Relaxed structures from a DFT study of Si on Ge's site at the 30° Shockley partial in Ge (Fd-3m)

They can include metastable forms and reference structures, such as a clean host or a free molecule. Learned potentials proposed many of the starting structures, and made any amorphous part.

The defect in the dipole's cell (Ge575Si), relaxed in r2SCAN:
576
Lattice="21.4749 -19.7064 0.976 20.3655 19.7064 -0.8394 0 0 16.0607" pbc="T T T"
Ge 12.514 9.425 -0.339
Ge 28.772 10.253 -0.28
Ge 17.225 6.145 -0.163
Ge 26.495 6.96 -0.19
Ge 26.473 9.41 -0.198
Ge 14.854 10.236 -0.216
Ge 14.881 12.707 -0.191
Ge 21.943 2.859 -0.055
Ge 17.279 3.687 -0.095
Ge 24.245 3.685 -0.082
Ge 24.189 6.138 -0.137
Ge 19.547 6.958 -0.135
Ge 19.527 9.417 -0.149
Ge 21.847 10.233 -0.145
Ge 21.854 12.692 -0.114
Ge 17.221 13.517 -0.124
Ge 24.169 13.512 -0.142
Ge 24.205 15.969 -0.075
Ge 17.281 15.978 -0.044
Ge 19.621 16.808 -0.021
Ge 19.746 -0.417 0.085
Ge 15.199 0.405 0.072
Ge 22.045 0.404 0.062
Ge 12.935 -0.43 0.153
Ge 12.97 -2.901 0.286
Ge 26.89 -2.862 0.263
Ge 29.329 -6.944 0.422
Ge 10.748 -6.303 0.46
Ge 31.662 -6.079 0.519
Ge 10.741 -3.896 0.459
Ge 31.664 -3.578 0.452
Ge 8.41 -7.023 0.585
Ge 6.142 -2.896 0.703
Ge 34.038 -2.829 0.878
Ge 6.202 -0.41 0.879
Ge 3.946 0.428 0.978
Ge 41.293 -0.426 1.112
Ge 39.009 0.417 1.174
Ge 4.232 2.886 1.204
Ge 6.602 3.688 1.282
Ge 34.264 -0.383 1.351
Ge 6.648 6.156 1.368
Ge 34.563 3.769 1.498
Ge 34.585 6.207 1.541
Ge 8.997 6.942 1.579
Ge 11.346 10.275 1.637
Ge 32.258 3.001 1.719
Ge 13.712 6.138 1.746
Ge 29.958 7.01 1.673
Ge 29.944 9.449 1.696
Ge 9.599 -0.654 1.794
Ge 11.434 2.811 1.753
Ge 13.755 3.671 1.831
Ge 27.669 6.149 1.802
Ge 16.041 6.959 1.828
Ge 16.03 9.424 1.807
Ge 25.315 10.225 1.82
Ge 25.314 12.675 1.846
Ge 18.459 2.862 1.937
Ge 25.419 2.865 1.924
Ge 20.771 3.68 1.941
Ge 27.714 3.693 1.855
Ge 20.714 6.136 1.883
Ge 23.027 6.954 1.872
Ge 23.003 9.408 1.859
Ge 18.359 10.237 1.855
Ge 18.375 12.699 1.887
Ge 20.702 13.517 1.904
Ge 30.093 -0.391 2.003
Ge 25.56 0.41 2.011
Ge 20.753 15.976 1.979
Ge 23.076 16.805 1.958
Ge 16.287 -0.419 2.133
Ge 23.258 -0.417 2.055
Ge 11.749 0.383 2.133
Ge 18.587 0.408 2.091
Ge 18.765 -16.816 2.195
Ge 21.088 -15.986 2.173
Ge 21.138 -13.527 2.248
Ge 21.069 -3.69 2.207
Ge 16.421 -2.876 2.225
Ge 23.382 -2.871 2.211
Ge 16.527 -12.687 2.307
Ge 23.465 -12.708 2.264
Ge 16.526 -10.237 2.333
Ge 23.481 -10.246 2.295
Ge 18.837 -9.419 2.292
Ge 25.81 -9.431 2.343
Ge 18.813 -6.964 2.279
Ge 25.799 -6.967 2.321
Ge 14.173 -6.165 2.346
Ge 21.126 -6.146 2.267
Ge 14.129 -3.711 2.292
Ge 28.086 -3.678 2.315
Ge 28.127 -6.144 2.402
Ge 9.582 -3.011 2.433
Ge 30.406 -2.816 2.393
Ge 32.241 0.644 2.357
Ge 30.493 -10.277 2.508
Ge 11.896 -9.461 2.457
Ge 11.882 -7.022 2.48
Ge 32.841 -6.942 2.565
Ge 7.256 -6.219 2.613
Ge 7.277 -3.78 2.656
Ge 35.192 -6.162 2.781
Ge 7.578 0.375 2.803
Ge 35.237 -3.695 2.868
Ge 37.607 -2.895 2.947
Ge 2.83 -0.427 2.979
Ge 0.545 0.416 3.041
Ge 37.894 -0.437 3.176
Ge 35.638 0.401 3.276
Ge 7.801 2.823 3.272
Ge 35.699 2.886 3.451
Ge 10.176 6.082 3.623
Ge 33.43 7.012 3.568
Ge 10.172 3.585 3.685
Ge 31.1 3.885 3.694
Ge 31.093 6.292 3.693
Ge 12.511 6.941 3.724
Ge 12.514 9.427 3.676
Ge 28.79 10.235 3.735
Ge 26.508 6.963 3.82
Ge 26.48 9.414 3.815
Ge 14.852 10.242 3.801
Ge 14.873 12.715 3.83
Ge 14.95 2.855 3.884
Ge 28.871 2.889 3.864
Ge 17.272 3.679 3.923
Ge 24.255 3.682 3.93
Ge 17.218 6.139 3.853
Ge 24.201 6.137 3.876
Ge 19.542 6.955 3.881
Ge 19.526 9.415 3.865
Ge 21.846 10.234 3.87
Ge 21.86 12.693 3.899
Ge 17.214 13.519 3.899
Ge 24.179 13.512 3.871
Ge 24.226 15.972 3.935
Ge 28.906 0.419 3.988
Ge 21.952 2.861 3.958
Ge 17.266 15.98 3.982
Ge 19.605 16.807 4.002
Ge 19.797 -0.414 4.086
Ge 26.641 -0.414 4.075
Ge 15.075 0.402 4.121
Ge 22.097 0.407 4.061
Ge 22.219 -16.818 4.173
Ge 17.635 -15.98 4.228
Ge 24.559 -15.988 4.196
Ge 17.595 -3.695 4.232
Ge 24.56 -3.696 4.243
Ge 19.897 -2.869 4.203
Ge 12.767 -0.455 4.232
Ge 17.672 -13.523 4.295
Ge 24.619 -13.526 4.275
Ge 19.987 -12.702 4.266
Ge 26.959 -12.715 4.341
Ge 19.994 -10.243 4.296
Ge 22.314 -9.426 4.299
Ge 15.346 -6.972 4.342
Ge 22.293 -6.968 4.284
Ge 24.614 -6.154 4.312
Ge 17.651 -6.149 4.287
Ge 12.971 -2.903 4.309
Ge 26.875 -2.863 4.282
Ge 13.069 -10.264 4.433
Ge 26.986 -10.244 4.365
Ge 15.368 -9.422 4.35
Ge 29.334 -6.947 4.437
Ge 29.325 -9.431 4.487
Ge 10.7 -6.174 4.485
Ge 31.672 -6.093 4.535
Ge 10.683 -3.711 4.492
Ge 31.686 -3.599 4.469
Ge 8.407 -7.024 4.602
Ge 6.185 -2.926 4.709
Ge 6.399 -0.459 4.824
Ge 34.075 -2.855 4.876
Ge 4.097 0.407 4.942
Ge 32.31 0.637 4.923
Ge 41.226 -0.427 5.174
Ge 38.94 0.414 5.249
Ge 4.255 2.876 5.207
Ge 34.447 -0.422 5.257
Ge 6.616 3.679 5.277
Ge 6.657 6.149 5.372
Ge 34.586 3.776 5.48
Ge 34.592 6.213 5.55
Ge 32.291 2.988 5.601
Ge 9.002 6.94 5.589
Ge 29.954 7.014 5.741
Ge 29.944 9.451 5.74
Ge 11.345 10.273 5.655
Ge 11.403 2.793 5.783
Ge 13.7 6.127 5.766
Ge 27.662 6.155 5.828
Ge 16.034 6.951 5.843
Ge 16.027 9.417 5.819
Ge 25.315 10.22 5.835
Ge 30.264 -0.367 5.921
Ge 18.464 2.863 5.949
Ge 25.414 2.866 5.949
Ge 13.737 3.654 5.851
Ge 27.706 3.701 5.869
Ge 20.717 6.137 5.895
Ge 23.03 6.953 5.882
Ge 23.003 9.407 5.872
Ge 18.359 10.231 5.869
Ge 18.38 12.693 5.899
Ge 25.309 12.67 5.867
Ge 20.707 13.515 5.915
Ge 20.775 3.681 5.954
Ge 20.761 15.975 5.987
Ge 23.087 16.807 5.964
Ge 16.326 -0.421 6.098
Ge 23.225 -0.419 6.106
Ge 18.617 0.409 6.072
Ge 25.515 0.411 6.079
Ge 18.753 -16.818 6.22
Ge 21.079 -15.985 6.197
Ge 21.065 -3.691 6.225
Ge 16.427 -2.877 6.231
Ge 23.376 -2.873 6.229
Ge 21.133 -13.526 6.267
Ge 16.532 -12.683 6.316
Ge 23.46 -12.703 6.283
Ge 16.527 -10.234 6.348
Ge 23.481 -10.241 6.312
Ge 18.838 -9.418 6.309
Ge 18.811 -6.964 6.299
Ge 25.806 -6.96 6.336
Ge 21.123 -6.147 6.285
Ge 14.135 -3.714 6.312
Ge 28.102 -3.662 6.326
Ge 11.574 0.357 6.256
Ge 11.897 -9.465 6.445
Ge 25.812 -9.426 6.36
Ge 11.887 -7.028 6.443
Ge 14.179 -6.168 6.354
Ge 28.138 -6.134 6.412
Ge 30.435 -2.802 6.394
Ge 30.494 -10.28 6.523
Ge 32.837 -6.947 6.589
Ge 7.248 -6.225 6.634
Ge 9.549 -3 6.583
Ge 7.254 -3.788 6.704
Ge 35.182 -6.158 6.808
Ge 35.223 -3.687 6.904
Ge 2.898 -0.425 6.936
Ge 7.391 0.412 6.927
Ge 37.585 -2.886 6.975
Ge 0.611 0.416 7.011
Ge 37.739 -0.417 7.243
Ge 9.529 -0.648 7.257
Ge 7.764 2.846 7.305
Ge 35.436 0.448 7.361
Ge 35.654 2.915 7.476
Ge 10.167 6.086 7.643
Ge 33.433 7.011 7.582
Ge 10.154 3.591 7.707
Ge 31.158 3.695 7.695
Ge 31.141 6.159 7.7
Ge 12.505 6.941 7.742
Ge 12.513 9.426 7.693
Ge 26.496 6.957 7.842
Ge 26.474 9.408 7.833
Ge 14.854 10.236 7.815
Ge 28.772 10.251 7.751
Ge 14.88 12.706 7.84
Ge 29.071 0.443 7.95
Ge 14.965 2.854 7.895
Ge 28.869 2.89 7.873
Ge 17.28 3.687 7.935
Ge 24.246 3.684 7.948
Ge 17.225 6.145 7.867
Ge 24.19 6.138 7.894
Ge 19.547 6.958 7.895
Ge 19.527 9.416 7.881
Ge 21.847 10.233 7.885
Ge 21.854 12.691 7.916
Ge 17.22 13.517 7.907
Ge 24.169 13.511 7.888
Ge 21.943 2.859 7.976
Ge 17.28 15.978 7.987
Ge 24.205 15.969 7.955
Ge 19.62 16.808 8.01
Ge 19.748 -0.417 8.116
Ge 26.764 -0.413 8.058
Ge 15.2 0.405 8.102
Ge 22.048 0.404 8.093
Ge 22.235 -16.818 8.181
Ge 17.614 -15.983 8.249
Ge 24.573 -15.99 8.2
Ge 17.586 -3.693 8.249
Ge 19.889 -2.872 8.221
Ge 12.935 -0.43 8.183
Ge 17.661 -13.524 8.313
Ge 24.626 -13.528 8.283
Ge 19.98 -12.704 8.284
Ge 19.994 -10.245 8.312
Ge 22.314 -9.425 8.316
Ge 22.298 -6.966 8.299
Ge 17.64 -6.149 8.305
Ge 24.621 -6.149 8.326
Ge 24.567 -3.689 8.256
Ge 12.97 -2.901 8.317
Ge 26.889 -2.865 8.295
Ge 26.966 -12.723 8.35
Ge 26.987 -10.25 8.378
Ge 13.051 -10.248 8.449
Ge 15.361 -9.429 8.367
Ge 15.334 -6.978 8.36
Ge 29.324 -9.432 8.501
Ge 29.328 -6.947 8.453
Ge 10.748 -6.303 8.491
Ge 10.741 -3.897 8.49
Ge 31.667 -3.593 8.491
Ge 8.411 -7.024 8.615
Ge 31.663 -6.089 8.555
Ge 6.142 -2.896 8.733
Ge 34.038 -2.833 8.91
Ge 6.203 -0.41 8.909
Ge 3.946 0.428 9.008
Ge 41.29 -0.426 9.144
Ge 39.005 0.416 9.207
Ge 4.232 2.886 9.234
Ge 6.602 3.688 9.313
Ge 34.257 -0.385 9.385
Ge 6.648 6.156 9.399
Ge 34.562 3.767 9.529
Ge 34.584 6.206 9.571
Ge 8.997 6.942 9.609
Ge 29.959 7.008 9.704
Ge 29.944 9.447 9.727
Ge 11.346 10.274 9.671
Ge 9.6 -0.654 9.824
Ge 11.435 2.811 9.783
Ge 32.258 2.995 9.756
Ge 13.712 6.138 9.776
Ge 27.669 6.148 9.838
Ge 16.03 9.423 9.837
Ge 25.315 10.225 9.85
Ge 13.755 3.671 9.861
Ge 27.714 3.692 9.894
Ge 20.714 6.136 9.913
Ge 16.041 6.959 9.858
Ge 23.027 6.954 9.902
Ge 23.003 9.408 9.889
Ge 18.359 10.237 9.885
Ge 18.375 12.698 9.917
Ge 25.314 12.675 9.876
Ge 20.702 13.517 9.934
Ge 25.558 0.41 10.049
Ge 18.459 2.862 9.968
Ge 25.419 2.865 9.956
Ge 20.771 3.68 9.972
Ge 20.753 15.976 10.009
Ge 23.076 16.805 9.988
Ge 23.257 -0.418 10.091
Ge 30.086 -0.395 10.053
Ge 18.587 0.408 10.121
Ge 18.764 -16.817 10.226
Ge 21.087 -15.987 10.204
Ge 21.068 -3.69 10.238
Ge 23.38 -2.872 10.242
Ge 16.287 -0.42 10.164
Ge 11.749 0.383 10.163
Ge 21.138 -13.528 10.279
Ge 16.526 -12.688 10.338
Ge 23.464 -12.709 10.294
Ge 23.48 -10.247 10.326
Ge 18.837 -9.42 10.323
Ge 18.813 -6.965 10.309
Ge 21.126 -6.147 10.298
Ge 14.129 -3.711 10.322
Ge 28.084 -3.68 10.348
Ge 16.421 -2.876 10.255
Ge 16.525 -10.238 10.363
Ge 25.81 -9.432 10.373
Ge 25.798 -6.968 10.352
Ge 14.173 -6.166 10.377
Ge 28.126 -6.146 10.432
Ge 30.405 -2.821 10.423
Ge 32.234 0.638 10.401
Ge 30.493 -10.277 10.54
Ge 11.896 -9.462 10.488
Ge 11.882 -7.023 10.511
Ge 9.582 -3.011 10.464
Ge 32.841 -6.944 10.602
Ge 7.256 -6.219 10.643
Ge 7.277 -3.78 10.686
Ge 35.192 -6.163 10.812
Ge 7.578 0.375 10.833
Ge 35.237 -3.696 10.899
Ge 37.607 -2.896 10.979
Ge 2.83 -0.427 11.009
Ge 0.546 0.416 11.071
Ge 37.886 -0.437 11.21
Ge 35.628 0.399 11.311
Ge 7.801 2.823 11.302
Ge 35.698 2.885 11.482
Ge 33.429 7.01 11.599
Ge 10.172 3.585 11.716
Ge 31.1 3.883 11.728
Ge 10.176 6.082 11.654
Ge 31.092 6.29 11.725
Ge 12.515 9.425 11.708
Ge 12.511 6.94 11.755
Ge 26.479 9.416 11.846
Ge 14.852 10.242 11.832
Ge 28.789 10.235 11.765
Ge 14.95 2.854 11.914
Ge 28.874 2.881 11.901
Ge 17.218 6.139 11.883
Ge 24.2 6.138 11.907
Ge 19.541 6.955 11.911
Ge 26.506 6.965 11.852
Ge 19.526 9.415 11.895
Ge 21.846 10.234 11.9
Ge 14.873 12.714 11.86
Ge 21.86 12.693 11.929
Ge 17.214 13.518 11.929
Ge 24.179 13.513 11.901
Ge 21.951 2.861 11.989
Ge 17.272 3.679 11.953
Ge 24.254 3.682 11.962
Ge 17.267 15.98 12.012
Ge 24.226 15.972 11.965
Ge 19.605 16.807 12.032
Ge 19.795 -0.414 12.118
Ge 26.646 -0.413 12.111
Ge 22.094 0.407 12.094
Ge 28.92 0.406 12.056
Ge 22.219 -16.818 12.203
Ge 24.559 -15.987 12.226
Ge 19.896 -2.87 12.234
Ge 15.074 0.402 12.151
Ge 17.635 -15.981 12.259
Ge 17.671 -13.524 12.325
Ge 24.62 -13.526 12.305
Ge 19.986 -12.702 12.296
Ge 19.993 -10.244 12.327
Ge 22.313 -9.427 12.33
Ge 22.292 -6.968 12.315
Ge 24.614 -6.154 12.343
Ge 17.651 -6.15 12.318
Ge 17.594 -3.696 12.262
Ge 24.558 -3.697 12.273
Ge 12.971 -2.903 12.339
Ge 26.872 -2.862 12.313
Ge 12.767 -0.456 12.262
Ge 26.959 -12.714 12.371
Ge 26.986 -10.244 12.396
Ge 15.367 -9.423 12.381
Ge 15.345 -6.973 12.372
Ge 13.068 -10.265 12.464
Ge 29.325 -9.43 12.517
Ge 29.334 -6.946 12.467
Ge 10.7 -6.174 12.515
Ge 10.683 -3.711 12.522
Ge 31.683 -3.591 12.503
Ge 8.407 -7.023 12.632
Ge 31.67 -6.087 12.569
Ge 6.185 -2.926 12.739
Ge 34.074 -2.855 12.906
Ge 6.4 -0.459 12.855
Ge 4.098 0.407 12.972
Ge 32.275 0.617 12.978
Ge 41.227 -0.427 13.204
Ge 4.255 2.877 13.237
Ge 34.431 -0.42 13.292
Ge 38.941 0.415 13.279
Ge 6.616 3.679 13.308
Ge 6.657 6.15 13.403
Ge 34.582 3.77 13.511
Ge 32.287 2.978 13.635
Ge 34.589 6.208 13.58
Ge 9.002 6.94 13.619
Ge 11.345 10.274 13.685
Ge 11.403 2.793 13.813
Ge 13.701 6.125 13.796
Ge 29.953 7.016 13.771
Ge 16.027 9.417 13.85
Ge 29.943 9.453 13.769
Si 30.257 -0.365 13.946
Ge 13.737 3.653 13.882
Ge 27.705 3.703 13.9
Ge 20.716 6.137 13.925
Ge 27.662 6.156 13.858
Ge 16.034 6.951 13.874
Ge 23.029 6.953 13.913
Ge 23.002 9.407 13.902
Ge 18.359 10.231 13.9
Ge 25.313 10.222 13.865
Ge 18.38 12.693 13.929
Ge 25.308 12.672 13.897
Ge 20.707 13.515 13.945
Ge 18.463 2.863 13.98
Ge 25.414 2.866 13.98
Ge 20.774 3.681 13.984
Ge 20.761 15.974 14.017
Ge 23.087 16.807 13.994
Ge 16.325 -0.421 14.129
Ge 23.224 -0.419 14.138
Ge 18.615 0.409 14.103
Ge 25.514 0.411 14.111
Ge 21.079 -15.984 14.227
Ge 18.754 -16.817 14.25
Ge 21.134 -13.524 14.298
Ge 16.529 -12.687 14.347
Ge 23.461 -12.701 14.313
Ge 23.483 -10.238 14.342
Ge 18.837 -9.42 14.34
Ge 18.81 -6.965 14.329
Ge 21.123 -6.148 14.316
Ge 14.135 -3.714 14.343
Ge 21.064 -3.692 14.256
Ge 16.426 -2.877 14.261
Ge 23.375 -2.873 14.26
Ge 11.574 0.357 14.286
Ge 16.526 -10.236 14.378
Ge 25.814 -9.422 14.39
Ge 25.809 -6.954 14.366
Ge 14.178 -6.168 14.385
Ge 28.142 -6.125 14.442
Ge 28.107 -3.651 14.354
Ge 30.432 -2.756 14.415
Ge 11.897 -9.465 14.475
Ge 11.887 -7.028 14.474
Ge 30.494 -10.279 14.554
Ge 32.837 -6.945 14.619
Ge 9.549 -3 14.613
Ge 7.248 -6.225 14.664
Ge 7.254 -3.788 14.735
Ge 35.183 -6.157 14.838
Ge 35.224 -3.687 14.934
Ge 37.585 -2.886 15.005
Ge 2.899 -0.425 14.966
Ge 0.613 0.416 15.04
Ge 7.391 0.413 14.957
Ge 9.529 -0.648 15.288
Ge 37.741 -0.417 15.271
Ge 7.764 2.846 15.336
Ge 35.439 0.449 15.389
Ge 35.656 2.915 15.506
Ge 33.433 7.011 15.612
Ge 10.154 3.591 15.738
Ge 31.156 3.702 15.723
Ge 10.167 6.086 15.673
Ge 31.14 6.164 15.729
Ge 12.505 6.941 15.772
Ge 29.094 0.432 15.941
Ge 14.965 2.854 15.926
Ge 28.873 2.883 15.897
Ge 26.776 -0.411 16.081
Ge 22.235 -16.817 16.211
Ge 24.574 -15.989 16.23
Ge 17.615 -15.983 16.279
Ge 17.661 -13.524 16.343
Ge 24.627 -13.527 16.313
Ge 19.98 -12.703 16.314
Ge 19.994 -10.244 16.343
Ge 22.315 -9.424 16.346
Ge 22.299 -6.965 16.329
Ge 17.64 -6.149 16.335
Ge 17.586 -3.693 16.28
Ge 24.568 -3.688 16.286
Ge 19.888 -2.871 16.251
Ge 26.967 -12.721 16.381
Ge 26.988 -10.248 16.408
Ge 15.361 -9.429 16.397
Ge 15.334 -6.978 16.39
Ge 24.622 -6.148 16.356
Ge 13.051 -10.248 16.479
Ge 29.325 -9.429 16.53
